Relaxed structures from a DFT study of gaseous Hf(CF3)(OMe)3; name: trimethoxo(trifluoromethyl)hafnium

They can include metastable forms and fragments. An ion may have rearranged or come apart. Learned potentials proposed many of the starting structures.

The neutral form of Hf(CF3)(OMe)3 (4 C, 3 F, 9 H, 1 Hf and 3 O atoms, singlet), relaxed in ωB97X-D3(BJ):
20
pbc="F F F"
Hf 0.114 -0.076 0.039
F 3.101 -0.327 0.912
C 2.036 -1.173 0.738
F 1.885 -1.818 1.939
F 2.472 -2.133 -0.138
C 0.867 1.348 -2.854
O 0.595 0.725 -1.63
H 1.879 1.077 -3.2
H 0.14 1.032 -3.621
H 0.816 2.445 -2.751
C -2.267 -2.356 -0.265
O -1.219 -1.441 -0.116
H -1.915 -3.376 -0.039
H -3.096 -2.113 0.422
H -2.652 -2.341 -1.299
C -0.564 2.139 2.406
O -0.24 1.19 1.429
H -0.532 3.158 1.983
H -1.575 1.955 2.806
H 0.156 2.085 3.239

The cation of Hf(CF3)(OMe)3 (4 C, 3 F, 9 H, 1 Hf and 3 O atoms, charge +1, doublet), relaxed in ωB97X-D3(BJ):
20
pbc="F F F"
Hf 0.413 -0.133 0.055
F 1.846 -1.023 2.986
C 1.404 -1.473 1.88
F 1.611 -2.728 1.822
F 2.216 -0.295 -0.629
C 0.769 1.347 -2.863
O -0.046 1.034 -1.809
H 0.408 0.699 -3.705
H 0.536 2.37 -3.221
H 1.837 1.154 -2.677
C -1.849 -2.487 -0.476
O -0.849 -1.503 -0.288
H -1.423 -3.487 -0.301
H -2.683 -2.315 0.221
H -2.225 -2.436 -1.509
C -0.41 2.296 2.143
O -0.013 1.275 1.246
H -0.677 3.2 1.575
H -1.284 1.967 2.725
H 0.419 2.534 2.827

The anion of Hf(CF3)(OMe)3 (4 C, 3 F, 9 H, 1 Hf and 3 O atoms, charge -1, doublet), relaxed in ωB97X-D3(BJ):
20
pbc="F F F"
Hf -0.13 0.193 0.261
F 2.357 0.006 -1.904
C 1.389 -0.799 -1.324
F 2.102 -1.927 -0.95
F 0.652 -1.248 -2.434
C -0.198 2.184 -2.345
O -0.235 1.671 -1.06
H -1.2 2.16 -2.823
H 0.137 3.243 -2.341
H 0.496 1.618 -2.996
C -0.865 -3.009 0.321
O -0.659 -1.681 0.648
H -1.882 -3.175 -0.093
H -0.136 -3.366 -0.432
H -0.767 -3.659 1.215
C -0.207 1.567 3.278
O -0.424 1.108 1.997
H -0.538 0.832 4.042
H 0.867 1.773 3.469
H -0.76 2.511 3.47

The neutral form of Hf(CF3)(OMe)2 (3 C, 3 F, 6 H, 1 Hf and 2 O atoms, doublet), relaxed in ωB97X-D3(BJ):
15
pbc="F F F"
Hf 0.033 0.322 0.501
F 2.641 0.624 2.202
C 1.69 -0.35 2.013
F 1.162 -0.583 3.261
F 2.387 -1.48 1.694
C 1.034 1.875 -2.234
O 0.667 1.287 -1.015
H 0.968 1.14 -3.054
H 0.368 2.723 -2.467
H 2.07 2.247 -2.179
C -2.644 -1.59 0.246
O -1.521 -0.782 0.471
H -2.479 -2.596 0.667
H -3.532 -1.15 0.729
H -2.843 -1.689 -0.834

The cation of Hf(CF3)(OMe)2 (3 C, 3 F, 6 H, 1 Hf and 2 O atoms, charge +1, singlet), relaxed in ωB97X-D3(BJ):
15
pbc="F F F"
Hf 0.575 0.226 0.753
F -2.334 -1.073 1.708
C -1.244 -0.615 2.165
F -1.243 -0.654 3.431
F 1.892 0.779 2.007
C 1.353 -2.358 -1.133
O 0.967 -1.321 -0.238
H 0.982 -3.32 -0.749
H 2.45 -2.393 -1.199
H 0.924 -2.169 -2.127
C -0.887 2.628 -0.962
O -0.345 1.594 -0.148
H -0.794 2.35 -2.022
H -1.95 2.761 -0.712
H -0.346 3.566 -0.773

The anion of Hf(CF3)(OMe)2 (3 C, 3 F, 6 H, 1 Hf and 2 O atoms, charge -1, singlet), relaxed in ωB97X-D3(BJ):
15
pbc="F F F"
Hf -0.073 -0.034 0.096
F -0.583 0.273 3.263
C -1.303 -0.124 2.152
F -2.425 0.682 2.175
F -1.786 -1.374 2.501
C 0.872 3.046 -0.632
O 0.391 1.836 -0.165
H 0.53 3.245 -1.667
H 1.98 3.067 -0.633
H 0.521 3.884 0.003
C 0.383 -2.929 -1.439
O 0.111 -1.801 -0.687
H 1.469 -3.147 -1.461
H -0.129 -3.817 -1.021
H 0.042 -2.808 -2.487
